Relaxed point defects in IrPS (P213)

Each is one defect in a periodic cell, named by the atoms that it adds and removes. Nearby atoms may have rearranged, and its site needn't be the most stable one. Unless it was free, the lattice is the bulk crystal's, which may come from another functional.

One Ir vacancy (Ir15P16S16, charge +1, atomic moments summing to 1.3 μB), loosely relaxed in r2SCAN:
47
Lattice="5.6674 -5.6674 -5.6674 5.6674 5.6674 -5.6674 5.6674 -5.6674 5.6674" pbc="T T T"
P 11.982 -0.71 -8.989
P 9.118 -2.211 -7.886
S 10.698 0.6 -7.895
S 11.946 -2.223 -6.276
P 7.866 0.623 -6.301
S 6.318 3.487 -6.283
Ir 8.541 -2.883 -5.706
Ir 14.178 -2.881 -5.717
Ir 8.533 2.781 -5.713
Ir 11.367 -5.644 -5.645
Ir 5.694 0.029 -5.635
S 14.808 -6.283 -5.031
P 10.715 -3.488 -5.02
S 9.125 -0.634 -5.047
P 11.954 -6.308 -3.478
S 7.895 -3.465 -3.452
S 13.529 -3.482 -3.456
P 6.318 -0.636 -3.471
S 7.88 2.183 -3.467
P 11.922 -0.615 -3.441
Ir 5.635 -2.825 -2.9
Ir 11.294 -2.803 -2.861
Ir 5.629 2.836 -2.872
Ir 8.453 -5.704 -2.807
Ir 14.116 -5.715 -2.807
Ir 8.48 -0.043 -2.801
P 9.12 -7.878 -2.23
S 10.71 -5.041 -2.213
P 3.444 -2.218 -2.212
P 9.147 -2.187 -2.193
S 5.058 0.605 -2.23
S 11.966 -7.913 -0.661
P 2.363 0.65 -0.697
P 7.857 -5.018 -0.641
S 6.287 -2.21 -0.634
P 7.888 0.585 -0.617
Ir 5.698 -5.646 0.03
Ir 8.551 -2.859 -0.041
S 9.094 -6.272 0.605
P 5.034 -3.489 0.614
P 10.732 -3.434 0.59
S 3.445 -0.651 0.601
P 10.607 -8.863 0.665
S 7.876 -3.473 2.193
Ir 8.466 -5.715 2.843
Ir 5.628 -2.811 2.773
S 5.053 -5.021 3.466

One Ir vacancy (Ir15P16S16, charge +3), loosely relaxed in r2SCAN:
47
Lattice="5.6674 -5.6674 -5.6674 5.6674 5.6674 -5.6674 5.6674 -5.6674 5.6674" pbc="T T T"
P 12.012 -0.752 -8.734
P 9.099 -2.208 -7.902
S 10.656 0.633 -7.915
S 11.947 -2.242 -6.257
P 7.857 0.616 -6.307
S 6.32 3.486 -6.288
Ir 11.363 -5.636 -5.651
Ir 8.524 -2.91 -5.711
Ir 14.169 -2.879 -5.714
Ir 8.527 2.779 -5.72
Ir 5.689 0.026 -5.639
S 9.121 -0.646 -5.056
S 14.818 -6.281 -5.03
P 10.714 -3.492 -5.002
P 11.944 -6.315 -3.488
S 13.517 -3.486 -3.461
P 6.33 -0.636 -3.486
S 7.879 2.174 -3.48
S 7.886 -3.456 -3.448
P 11.904 -0.617 -3.439
Ir 5.628 -2.811 -2.907
Ir 11.285 -2.807 -2.859
Ir 5.626 2.841 -2.875
Ir 8.428 -5.707 -2.809
Ir 14.104 -5.714 -2.816
Ir 8.479 -0.049 -2.812
S 5.074 0.614 -2.255
P 9.12 -7.898 -2.233
S 10.701 -5.046 -2.212
P 3.434 -2.226 -2.22
P 9.148 -2.182 -2.191
S 11.962 -7.915 -0.68
P 2.603 0.679 -0.75
P 7.854 -4.997 -0.624
S 6.284 -2.205 -0.639
P 7.9 0.582 -0.621
Ir 5.699 -5.655 0.022
Ir 8.55 -2.851 -0.045
S 9.089 -6.266 0.601
P 5.029 -3.492 0.606
P 10.727 -3.44 0.571
S 3.427 -0.688 0.618
P 10.589 -8.791 0.671
S 7.862 -3.468 2.179
Ir 8.457 -5.71 2.834
Ir 5.622 -2.816 2.763
S 5.057 -5.019 3.472

One Ir vacancy (Ir15P16S16, charge +2, atomic moments summing to 0.7 μB), relaxed in r2SCAN:
47
Lattice="5.6674 -5.6674 -5.6674 5.6674 5.6674 -5.6674 5.6674 -5.6674 5.6674" pbc="T T T"
P 11.98 -0.698 -8.986
P 9.11 -2.201 -7.904
S 10.692 0.607 -7.899
S 11.941 -2.217 -6.278
P 7.857 0.617 -6.305
S 6.315 3.486 -6.288
Ir 8.523 -2.91 -5.708
Ir 14.167 -2.884 -5.709
Ir 8.529 2.777 -5.71
Ir 11.363 -5.634 -5.648
Ir 5.69 0.031 -5.634
S 9.119 -0.646 -5.05
S 14.809 -6.287 -5.036
P 10.729 -3.478 -5.009
P 11.948 -6.308 -3.477
S 13.52 -3.484 -3.452
P 6.323 -0.641 -3.479
S 7.874 2.181 -3.467
S 7.886 -3.469 -3.443
P 11.905 -0.62 -3.444
Ir 5.626 -2.824 -2.896
Ir 11.289 -2.801 -2.856
Ir 5.625 2.848 -2.883
Ir 8.452 -5.705 -2.798
Ir 14.109 -5.711 -2.809
Ir 8.475 -0.049 -2.802
S 5.08 0.619 -2.251
P 9.113 -7.885 -2.224
S 10.706 -5.039 -2.21
P 3.439 -2.233 -2.208
P 9.144 -2.184 -2.188
S 11.952 -7.921 -0.662
P 2.6 0.677 -0.742
P 7.848 -5.014 -0.635
S 6.282 -2.207 -0.631
P 7.894 0.578 -0.613
Ir 5.694 -5.649 0.031
Ir 8.543 -2.864 -0.046
S 9.089 -6.27 0.605
P 5.03 -3.491 0.617
P 10.729 -3.431 0.582
S 3.423 -0.683 0.632
P 10.591 -8.839 0.678
S 7.864 -3.469 2.188
Ir 8.458 -5.716 2.845
Ir 5.619 -2.813 2.774
S 5.061 -5.019 3.479

One Ir vacancy (Ir15P16S16, charge +4, atomic moments summing to 0.8 μB), loosely relaxed in r2SCAN:
47
Lattice="5.6674 -5.6674 -5.6674 5.6674 5.6674 -5.6674 5.6674 -5.6674 5.6674" pbc="T T T"
P 12.014 -0.753 -8.721
P 9.104 -2.21 -7.898
S 10.65 0.637 -7.917
S 11.946 -2.241 -6.259
P 7.856 0.618 -6.304
S 6.321 3.474 -6.306
Ir 11.355 -5.638 -5.652
Ir 8.527 -2.908 -5.709
Ir 14.165 -2.877 -5.71
Ir 8.528 2.785 -5.714
Ir 5.685 0.029 -5.639
S 9.115 -0.65 -5.055
S 14.812 -6.277 -5.028
P 10.712 -3.493 -5.005
P 11.939 -6.31 -3.492
S 13.522 -3.491 -3.457
P 11.927 -0.654 -3.464
P 6.323 -0.63 -3.495
S 7.878 2.179 -3.476
S 7.888 -3.459 -3.448
Ir 5.634 -2.811 -2.899
Ir 11.295 -2.814 -2.861
Ir 5.628 2.841 -2.875
Ir 8.428 -5.705 -2.803
Ir 14.105 -5.721 -2.812
Ir 8.485 -0.052 -2.791
S 5.075 0.615 -2.252
P 9.116 -7.893 -2.221
S 10.698 -5.052 -2.213
P 3.439 -2.226 -2.212
P 9.149 -2.201 -2.19
S 11.97 -7.909 -0.666
P 2.611 0.681 -0.745
P 7.856 -4.992 -0.624
S 6.289 -2.198 -0.636
P 7.892 0.588 -0.605
Ir 5.701 -5.65 0.012
Ir 8.552 -2.848 -0.043
S 9.087 -6.263 0.603
P 5.036 -3.484 0.596
P 10.727 -3.437 0.574
S 3.42 -0.686 0.625
P 10.581 -8.764 0.687
S 7.871 -3.47 2.184
Ir 8.461 -5.714 2.838
Ir 5.627 -2.827 2.793
S 5.014 -5.011 3.341

One Ir vacancy (Ir15P16S16, charge -2, atomic moments summing to 0.7 μB), loosely relaxed in r2SCAN:
47
Lattice="5.6674 -5.6674 -5.6674 5.6674 5.6674 -5.6674 5.6674 -5.6674 5.6674" pbc="T T T"
P 11.952 -0.656 -9.178
P 9.136 -2.203 -7.871
S 10.741 0.586 -7.893
S 11.956 -2.208 -6.289
P 7.874 0.637 -6.302
S 6.308 3.503 -6.284
Ir 8.561 -2.872 -5.707
Ir 14.204 -2.883 -5.706
Ir 8.531 2.792 -5.707
Ir 11.366 -5.639 -5.639
Ir 5.705 0.03 -5.637
P 5.07 2.232 -5.064
P 10.713 -3.476 -5.038
S 9.124 -0.616 -5.048
P 11.962 -6.301 -3.47
S 7.888 -3.476 -3.454
S 13.546 -3.469 -3.455
P 6.292 -0.646 -3.466
S 7.874 2.197 -3.453
P 11.928 -0.605 -3.443
Ir 5.633 -2.81 -2.879
Ir 11.3 -2.795 -2.867
Ir 5.632 2.859 -2.859
Ir 8.462 -5.714 -2.788
Ir 14.126 -5.71 -2.804
Ir 8.464 -0.04 -2.807
P 9.123 -7.869 -2.211
S 10.723 -5.032 -2.216
P 3.46 -2.205 -2.206
P 9.135 -2.194 -2.198
S 5.043 0.609 -2.22
P 2.181 0.641 -0.652
S 11.954 -7.894 -0.626
P 7.873 -5.037 -0.638
S 6.288 -2.21 -0.625
P 7.888 0.594 -0.61
Ir 5.705 -5.635 0.035
Ir 8.533 -2.866 -0.037
P 10.697 -9.119 0.628
S 9.118 -6.3 0.607
P 5.037 -3.479 0.619
S 3.435 -0.614 0.589
S 9.123 -0.631 0.622
S 7.883 -3.47 2.21
Ir 5.627 -2.802 2.776
Ir 8.47 -5.709 2.858
S 5.035 -5.03 3.454

One P vacancy (Ir16P15S16, charge -2, atomic moments summing to 0.8 μB), loosely relaxed in r2SCAN:
47
Lattice="5.6674 -5.6674 -5.6674 5.6674 5.6674 -5.6674 5.6674 -5.6674 5.6674" pbc="T T T"
Ir 8.472 -0.048 -8.472
P 9.123 -2.212 -7.869
P 7.86 -5.023 -6.296
S 6.288 -2.219 -6.287
S 11.954 -2.214 -6.297
P 7.88 0.624 -6.297
Ir 8.529 -2.875 -5.701
Ir 14.211 -2.878 -5.708
Ir 5.694 -5.643 -5.645
Ir 11.365 -5.637 -5.637
Ir 5.702 0.027 -5.639
P 5.047 -3.48 -5.034
P 10.699 -3.474 -5.028
S 9.116 -0.643 -5.016
P 6.305 -6.295 -3.477
P 11.952 -6.302 -3.464
S 13.565 -3.482 -3.465
P 11.946 -0.662 -3.471
P 6.3 -0.641 -3.469
S 7.873 2.218 -3.478
S 7.953 -3.382 -3.384
Ir 5.637 -2.801 -2.882
Ir 11.348 -2.821 -2.896
Ir 5.635 2.872 -2.884
Ir 8.463 -5.7 -2.8
Ir 8.424 0.008 -2.807
P 9.123 -7.854 -2.209
S 5.05 -5.041 -2.228
S 10.703 -5.011 -2.217
P 3.466 -2.212 -2.22
S 5.036 0.625 -2.224
S 10.676 0.598 -2.221
S 11.935 -2.215 -0.651
P 7.866 0.626 -0.65
P 7.875 -5.025 -0.637
S 6.322 -2.209 -0.637
Ir 5.702 -5.637 0.025
Ir 2.865 -2.863 -0.045
Ir 8.528 -2.9 0.019
S 9.119 -6.306 0.616
P 5.044 -3.466 0.617
P 10.695 -3.474 0.612
S 9.117 -0.653 0.594
S 3.446 -0.626 0.614
S 7.87 -3.472 2.213
Ir 5.622 -2.806 2.795
Ir 8.449 -5.709 2.869

One P vacancy (Ir16P15S16, charge -4, atomic moments summing to 0.8 μB), loosely relaxed in r2SCAN:
47
Lattice="5.6674 -5.6674 -5.6674 5.6674 5.6674 -5.6674 5.6674 -5.6674 5.6674" pbc="T T T"
Ir 8.483 -0.057 -8.465
P 9.113 -2.221 -7.865
P 7.857 -5.023 -6.294
S 6.285 -2.22 -6.285
S 11.954 -2.223 -6.297
P 7.886 0.625 -6.294
Ir 8.534 -2.873 -5.705
Ir 14.223 -2.891 -5.723
Ir 5.692 -5.649 -5.644
Ir 11.365 -5.63 -5.639
Ir 5.698 0.024 -5.641
P 5.045 -3.488 -5.033
P 10.701 -3.466 -5.001
S 9.108 -0.648 -4.984
P 6.304 -6.29 -3.476
P 11.947 -6.294 -3.457
S 13.609 -3.512 -3.487
P 11.933 -0.686 -3.458
P 6.329 -0.645 -3.466
S 7.866 2.255 -3.496
S 7.95 -3.374 -3.378
Ir 5.632 -2.793 -2.892
Ir 11.402 -2.834 -2.896
Ir 5.629 2.887 -2.892
Ir 8.458 -5.694 -2.795
Ir 8.413 0.051 -2.825
P 9.112 -7.845 -2.221
S 5.049 -5.049 -2.219
S 10.697 -4.978 -2.217
P 3.469 -2.221 -2.235
S 5.039 0.624 -2.231
S 10.649 0.595 -2.22
S 11.929 -2.218 -0.675
P 7.869 0.608 -0.675
P 7.875 -5.017 -0.633
S 6.333 -2.215 -0.632
Ir 2.866 -2.847 -0.051
Ir 5.703 -5.646 0.035
Ir 8.533 -2.901 0.014
S 9.116 -6.311 0.617
P 5.043 -3.467 0.622
P 10.689 -3.472 0.603
S 9.117 -0.669 0.598
S 3.445 -0.62 0.612
S 7.851 -3.48 2.247
Ir 5.613 -2.805 2.804
Ir 8.441 -5.711 2.877

One S vacancy (Ir16P16S15, charge +1, atomic moments summing to 0.7 μB), loosely relaxed in r2SCAN:
47
Lattice="5.6674 -5.6674 -5.6674 5.6674 5.6674 -5.6674 5.6674 -5.6674 5.6674" pbc="T T T"
Ir 8.47 -0.042 -8.464
P 9.127 -2.199 -7.883
P 7.889 -5.022 -6.277
S 6.294 -2.196 -6.292
S 11.956 -2.208 -6.283
P 7.872 0.634 -6.3
S 6.289 3.468 -6.29
Ir 8.557 -2.84 -5.749
Ir 8.538 2.794 -5.712
Ir 5.719 -5.627 -5.623
Ir 11.378 -5.636 -5.632
Ir 5.705 0.034 -5.637
P 10.698 -3.48 -5.05
S 9.133 -0.628 -5.068
P 5.059 -3.464 -5.027
P 6.312 -6.294 -3.456
P 11.968 -6.305 -3.469
S 13.554 -3.465 -3.465
P 6.281 -0.648 -3.474
P 11.964 -0.644 -3.465
S 7.855 2.197 -3.481
Ir 11.265 -2.81 -2.877
Ir 5.619 2.859 -2.865
Ir 8.502 -5.756 -2.783
Ir 5.586 -2.783 -2.839
Ir 8.459 -0.065 -2.811
Ir 2.815 -0.047 -2.798
P 9.133 -7.889 -2.206
S 10.716 -5.058 -2.209
S 5.053 -5.037 -2.202
P 3.454 -2.201 -2.203
P 9.11 -2.218 -2.226
S 5.053 0.627 -2.211
P 7.869 -5.047 -0.646
S 6.274 -2.202 -0.62
P 7.877 0.629 -0.638
Ir 8.528 -2.876 -0.074
Ir 8.537 -8.53 -0.047
Ir 5.708 -5.638 0.036
S 9.13 -6.293 0.613
P 5.042 -3.479 0.63
P 10.701 -3.473 0.618
S 3.473 -0.636 0.626
S 9.134 -0.633 0.613
S 7.872 -3.466 2.217
Ir 5.624 -2.802 2.796
S 5.052 -5.048 3.461

One S vacancy (Ir16P16S15, charge -3, atomic moments summing to 0.7 μB), loosely relaxed in r2SCAN:
47
Lattice="5.6674 -5.6674 -5.6674 5.6674 5.6674 -5.6674 5.6674 -5.6674 5.6674" pbc="T T T"
P 9.137 -2.188 -7.879
P 7.883 -5.006 -6.271
S 6.31 -2.218 -6.266
S 11.963 -2.219 -6.287
P 7.884 0.63 -6.295
Ir 8.568 -2.867 -5.731
Ir 8.527 2.801 -5.69
Ir 5.71 -5.635 -5.638
Ir 11.374 -5.645 -5.638
Ir 5.707 0.025 -5.637
S 9.115 -6.289 -5.037
P 5.077 -3.476 -5.006
P 10.672 -3.488 -5.02
S 9.121 -0.648 -5.036
P 6.324 -6.266 -3.463
P 11.966 -6.304 -3.466
P 6.32 -0.68 -3.471
P 11.956 -0.643 -3.462
S 7.874 2.208 -3.454
S 13.561 -3.452 -3.435
Ir 11.305 -2.795 -2.885
Ir 5.642 2.887 -2.889
Ir 8.479 -5.743 -2.786
Ir 14.141 -5.698 -2.81
Ir 5.599 -2.798 -2.846
Ir 8.461 -0.021 -2.794
P 8.961 -2.328 -2.38
P 9.145 -7.868 -2.188
S 5.058 -5.025 -2.222
S 10.704 -5.033 -2.223
P 3.46 -2.183 -2.19
S 5.058 0.621 -2.226
S 10.704 0.62 -2.212
P 7.863 -5.013 -0.678
S 6.3 -2.223 -0.627
S 11.949 -2.207 -0.642
P 7.881 0.628 -0.635
Ir 8.555 -8.551 -0.029
Ir 5.7 -5.638 0.029
Ir 8.542 -2.882 -0.037
S 9.117 -6.292 0.62
P 5.041 -3.472 0.635
P 10.703 -3.467 0.613
S 9.13 -0.65 0.605
S 7.905 -3.45 2.22
Ir 5.635 -2.811 2.805
Ir 8.452 -5.699 2.879

One S vacancy (Ir16P16S15, charge -5, atomic moments summing to 0.7 μB), loosely relaxed in r2SCAN:
47
Lattice="5.6674 -5.6674 -5.6674 5.6674 5.6674 -5.6674 5.6674 -5.6674 5.6674" pbc="T T T"
P 9.156 -2.167 -7.908
P 7.885 -4.98 -6.263
S 6.322 -2.224 -6.257
S 11.959 -2.224 -6.286
P 7.889 0.626 -6.299
Ir 8.585 -2.86 -5.801
Ir 14.219 -2.897 -5.697
Ir 8.519 2.803 -5.684
Ir 5.713 -5.625 -5.643
Ir 11.38 -5.643 -5.633
Ir 5.715 0.027 -5.635
S 9.106 -6.279 -5.025
P 5.079 -3.472 -4.998
P 10.624 -3.498 -5.003
S 9.114 -0.67 -5.039
P 11.961 -6.312 -3.464
P 6.339 -6.247 -3.462
P 6.324 -0.708 -3.473
P 11.954 -0.643 -3.468
S 13.555 -3.435 -3.421
S 7.884 2.193 -3.44
Ir 5.568 -2.795 -2.855
Ir 11.319 -2.794 -2.878
Ir 5.66 2.901 -2.905
Ir 8.484 -5.769 -2.762
Ir 14.135 -5.69 -2.827
Ir 8.46 -0.03 -2.788
P 8.971 -2.347 -2.367
P 9.151 -7.883 -2.178
S 5.057 -5.014 -2.231
S 10.693 -5.036 -2.222
P 3.452 -2.166 -2.173
S 5.063 0.623 -2.232
S 10.702 0.612 -2.216
P 7.861 -5.007 -0.691
S 6.302 -2.227 -0.636
S 11.948 -2.205 -0.637
P 7.882 0.622 -0.635
Ir 5.694 -5.628 0.03
Ir 8.548 -2.887 -0.027
S 9.11 -6.294 0.628
P 5.037 -3.466 0.634
P 10.709 -3.465 0.612
S 9.13 -0.646 0.607
S 7.918 -3.443 2.212
Ir 5.638 -2.824 2.805
Ir 8.434 -5.693 2.884

One interstitial Ir atom (Ir17P16S16, charge +1), loosely relaxed in r2SCAN:
49
Lattice="5.6674 -5.6674 -5.6674 5.6674 5.6674 -5.6674 5.6674 -5.6674 5.6674" pbc="T T T"
P 11.953 -0.637 -9.126
P 9.143 -2.225 -7.855
S 10.7 0.618 -7.872
P 7.662 0.79 -6.459
S 11.985 -2.235 -6.3
S 6.273 3.496 -6.272
Ir 8.739 -3.086 -5.67
Ir 14.173 -2.888 -5.707
Ir 8.52 2.783 -5.705
Ir 11.396 -5.68 -5.631
Ir 5.725 -5.615 -5.635
Ir 7.569 -0.996 -5.187
S 14.802 -6.286 -5.044
P 10.833 -3.568 -5.007
S 9.654 -0.925 -4.707
P 11.963 -6.333 -3.478
S 13.556 -3.474 -3.467
S 7.866 2.17 -3.469
S 7.911 -3.52 -3.432
P 6.198 -0.628 -3.43
Ir 5.607 -2.803 -2.862
Ir 5.63 2.872 -2.871
Ir 8.457 -5.727 -2.806
Ir 14.106 -5.7 -2.812
Ir 11.34 -2.83 -2.846
Ir 8.483 -0.052 -2.766
Ir 2.805 -0.049 -2.784
S 10.648 -5.021 -2.275
P 9.086 -7.896 -2.226
P 3.456 -2.21 -2.2
P 9.139 -2.227 -2.154
S 5.015 0.658 -2.17
S 11.623 -7.759 -0.691
P 7.868 -5.003 -0.654
S 6.273 -2.235 -0.631
P 2.266 0.554 -0.621
P 7.877 0.623 -0.623
Ir 5.761 -5.621 0.012
Ir 11.082 -5.488 -0.036
Ir 8.512 -2.845 -0.016
S 9.022 -6.275 0.628
P 5.024 -3.504 0.604
S 3.484 -0.712 0.647
P 10.676 -9.137 0.651
P 10.65 -3.382 0.651
P 6.364 -6.322 2.232
S 7.873 -3.472 2.237
Ir 5.601 -2.82 2.775
S 5.07 -5.048 3.468

One interstitial Ir atom (Ir17P16S16, charge +3), loosely relaxed in r2SCAN:
49
Lattice="5.6674 -5.6674 -5.6674 5.6674 5.6674 -5.6674 5.6674 -5.6674 5.6674" pbc="T T T"
Ir 8.47 -0.049 -8.463
P 9.174 -2.23 -7.974
P 7.864 0.714 -6.353
P 13.546 -5.047 -6.269
S 11.998 -2.187 -6.333
Ir 8.751 -3.057 -5.904
Ir 14.175 -2.888 -5.706
Ir 5.672 0.074 -5.66
Ir 11.399 -5.651 -5.611
Ir 5.716 -5.622 -5.649
P 10.812 -3.506 -5.081
S 9.178 -0.431 -5.063
P 5.056 2.237 -5.049
Ir 7.333 -1.692 -4.538
P 6.321 -6.295 -3.501
P 11.985 -6.331 -3.464
S 13.531 -3.484 -3.474
P 11.958 -0.655 -3.503
S 7.886 2.217 -3.473
S 7.884 -3.515 -3.25
P 6.123 -0.448 -3.268
Ir 11.298 -2.806 -2.895
Ir 5.657 2.9 -2.905
Ir 8.488 -5.724 -2.812
Ir 5.597 -2.813 -2.846
Ir 8.473 -0.019 -2.771
P 9.119 -7.893 -2.213
S 5.048 -5.038 -2.221
S 10.716 -5.043 -2.228
P 3.423 -2.199 -2.225
P 9.176 -2.189 -2.127
S 4.928 0.756 -2.1
S 11.711 -7.87 -0.676
P 2.242 0.554 -0.677
P 7.901 -5.032 -0.628
S 6.3 -2.211 -0.611
S 11.965 -2.19 -0.648
Ir 2.869 -2.845 -0.061
Ir 5.729 -5.633 -0.001
Ir 8.553 -2.866 -0.015
P 10.616 -9.186 0.635
S 9.111 -6.3 0.612
P 5.042 -3.463 0.599
S 3.484 -0.65 0.626
S 9.149 -0.638 0.628
S 7.866 -3.494 2.169
Ir 8.438 -5.725 2.843
Ir 5.636 -2.828 2.77
S 5.05 -5.043 3.44

One interstitial Ir atom (Ir17P16S16, charge -1), loosely relaxed in r2SCAN:
49
Lattice="5.6674 -5.6674 -5.6674 5.6674 5.6674 -5.6674 5.6674 -5.6674 5.6674" pbc="T T T"
P 9.137 -2.135 -7.984
P 7.725 -4.815 -6.508
P 7.841 0.637 -6.358
S 11.995 -2.168 -6.338
Ir 8.459 -2.583 -5.894
Ir 5.695 -5.6 -5.669
Ir 11.469 -5.601 -5.688
Ir 14.208 -2.887 -5.698
Ir 8.507 2.729 -5.738
Ir 5.689 0.047 -5.649
P 10.717 -3.398 -5.085
S 9.129 -0.564 -5.073
Ir 8.99 -4.798 -4.767
P 6.302 -6.294 -3.451
P 12.003 -6.304 -3.49
S 7.826 -3.359 -3.479
S 13.531 -3.429 -3.458
P 6.28 -0.613 -3.48
S 7.861 2.166 -3.46
Ir 14.134 -5.669 -2.853
Ir 5.608 -2.773 -2.88
Ir 11.298 -2.768 -2.893
Ir 5.623 2.882 -2.908
Ir 8.465 -0.018 -2.825
Ir 8.439 -5.844 -2.576
P 9.145 -7.947 -2.153
S 10.718 -5.05 -2.194
S 5.04 -5.019 -2.23
P 3.434 -2.178 -2.195
P 9.133 -2.169 -2.222
S 5.049 0.646 -2.226
S 10.694 0.63 -2.235
S 11.902 -7.807 -0.655
P 7.904 0.639 -0.656
P 7.869 -5.028 -0.585
S 6.294 -2.204 -0.638
S 11.968 -2.18 -0.635
Ir 8.544 -2.851 -0.056
Ir 5.712 -5.621 0.02
P 10.692 -9.124 0.626
S 9.125 -6.291 0.646
P 5.055 -3.521 0.615
P 10.71 -3.447 0.602
S 9.14 -0.612 0.579
S 3.781 -1.187 0.981
S 7.888 -3.441 2.14
P 6.294 -6.293 2.177
Ir 8.452 -5.68 2.841
Ir 5.65 -2.826 2.804

One interstitial Ir atom (Ir17P16S16, charge -3), loosely relaxed in r2SCAN:
49
Lattice="5.6674 -5.6674 -5.6674 5.6674 5.6674 -5.6674 5.6674 -5.6674 5.6674" pbc="T T T"
P 9.131 -2.146 -7.966
P 7.838 0.637 -6.361
S 11.977 -2.177 -6.33
S 6.296 3.496 -6.277
Ir 8.424 -2.576 -5.885
Ir 11.499 -5.612 -5.685
Ir 5.684 0.046 -5.668
Ir 8.489 2.722 -5.723
S 9.119 -0.571 -5.072
P 10.755 -3.432 -5.015
Ir 9.05 -4.802 -4.833
P 6.346 -6.338 -3.489
P 12.016 -6.305 -3.499
S 7.857 -3.392 -3.518
P 6.284 -0.617 -3.49
S 7.86 2.163 -3.454
S 13.552 -3.422 -3.446
Ir 5.621 -2.773 -2.895
Ir 11.331 -2.741 -2.873
Ir 5.612 2.866 -2.892
Ir 14.143 -5.676 -2.841
Ir 8.465 -0.026 -2.827
Ir 8.432 -5.807 -2.573
P 9.136 -7.913 -2.151
S 5.053 -5.033 -2.242
S 10.694 -5.028 -2.229
P 3.463 -2.151 -2.172
P 9.143 -2.171 -2.216
S 5.047 0.62 -2.215
P 2.02 0.843 -0.854
S 11.888 -7.8 -0.666
P 7.862 -5.018 -0.585
S 6.287 -2.188 -0.647
P 7.921 0.641 -0.648
Ir 8.529 -2.852 -0.05
Ir 11.323 -11.258 -0.016
Ir 8.546 -8.545 -0.029
Ir 5.702 -5.618 0.018
P 10.692 -9.123 0.623
S 9.125 -6.289 0.647
P 5.04 -3.519 0.613
P 10.696 -3.455 0.613
S 9.147 -0.622 0.593
S 3.755 -1.196 0.999
S 7.87 -3.44 2.144
P 6.295 -6.28 2.176
Ir 8.438 -5.67 2.82
Ir 5.643 -2.818 2.806
S 5.029 -5.024 3.432

One interstitial Ir atom (Ir17P16S16, charge +2, atomic moments summing to 0.9 μB), loosely relaxed in r2SCAN:
49
Lattice="5.6674 -5.6674 -5.6674 5.6674 5.6674 -5.6674 5.6674 -5.6674 5.6674" pbc="T T T"
P 11.952 -0.64 -9.13
P 9.148 -2.228 -7.862
S 10.7 0.62 -7.877
P 7.671 0.77 -6.449
P 13.541 -5.041 -6.289
S 11.995 -2.224 -6.308
Ir 8.747 -3.092 -5.665
Ir 14.181 -2.887 -5.712
Ir 8.518 2.774 -5.709
Ir 11.386 -5.666 -5.634
Ir 5.716 -5.618 -5.636
Ir 7.556 -1.027 -5.144
S 14.796 -6.288 -5.041
P 10.857 -3.551 -5.01
S 9.641 -0.893 -4.716
P 11.959 -6.33 -3.479
S 13.555 -3.472 -3.469
S 7.868 2.172 -3.473
S 7.915 -3.527 -3.428
P 6.185 -0.617 -3.396
Ir 5.616 -2.804 -2.86
Ir 11.327 -2.813 -2.862
Ir 5.636 2.87 -2.871
Ir 8.455 -5.727 -2.805
Ir 14.101 -5.7 -2.802
Ir 8.493 -0.058 -2.779
Ir 2.802 -0.05 -2.786
S 10.647 -5.018 -2.275
P 9.09 -7.895 -2.231
P 3.457 -2.212 -2.202
P 9.134 -2.229 -2.15
S 5.003 0.669 -2.165
S 11.636 -7.78 -0.708
P 7.871 -5.002 -0.655
S 6.276 -2.229 -0.628
S 11.938 -2.18 -0.609
P 2.242 0.534 -0.63
Ir 5.755 -5.623 0.02
Ir 11.101 -5.492 -0.035
Ir 8.514 -2.847 -0.017
S 9.032 -6.278 0.63
P 5.025 -3.494 0.605
S 3.472 -0.701 0.645
P 10.676 -9.144 0.652
P 10.653 -3.385 0.651
P 6.364 -6.312 2.234
S 7.876 -3.471 2.231
Ir 5.606 -2.823 2.77
S 5.066 -5.044 3.47

One interstitial Ir atom (Ir17P16S16, charge +4, atomic moments summing to 0.8 μB), loosely relaxed in r2SCAN:
49
Lattice="5.6674 -5.6674 -5.6674 5.6674 5.6674 -5.6674 5.6674 -5.6674 5.6674" pbc="T T T"
Ir 11.311 -2.771 -8.562
Ir 8.465 -0.029 -8.464
P 9.163 -2.192 -8.03
P 7.86 0.721 -6.351
P 13.54 -5.043 -6.281
S 11.997 -2.17 -6.325
Ir 8.829 -3.134 -5.983
Ir 14.167 -2.884 -5.703
Ir 5.698 -5.627 -5.644
Ir 11.391 -5.641 -5.613
Ir 5.683 0.047 -5.636
S 9.178 -0.396 -5.056
P 10.87 -3.5 -5.04
P 5.05 2.225 -5.041
Ir 7.425 -1.775 -4.615
P 6.311 -6.291 -3.493
P 11.977 -6.32 -3.46
S 13.533 -3.472 -3.466
P 11.954 -0.648 -3.49
S 7.873 2.22 -3.472
P 6.145 -0.476 -3.31
S 7.882 -3.506 -3.215
Ir 5.621 -2.795 -2.856
Ir 11.299 -2.801 -2.874
Ir 8.482 -5.713 -2.812
Ir 8.455 -0.024 -2.793
P 9.106 -7.887 -2.209
S 5.05 -5.024 -2.221
S 10.715 -5.044 -2.211
P 3.432 -2.193 -2.221
S 10.703 0.626 -2.228
P 9.174 -2.181 -2.112
S 4.952 0.732 -2.124
S 11.689 -7.872 -0.674
P 2.203 0.499 -0.674
P 7.896 -5.028 -0.618
S 6.299 -2.201 -0.609
S 11.957 -2.196 -0.635
Ir 2.863 -2.839 -0.058
Ir 5.72 -5.633 0.007
Ir 8.55 -2.863 -0.007
P 10.608 -9.184 0.64
S 9.104 -6.302 0.621
P 5.036 -3.451 0.603
S 3.477 -0.647 0.638
S 9.136 -0.63 0.623
S 7.847 -3.49 2.169
Ir 8.441 -5.717 2.848
Ir 5.631 -2.82 2.779
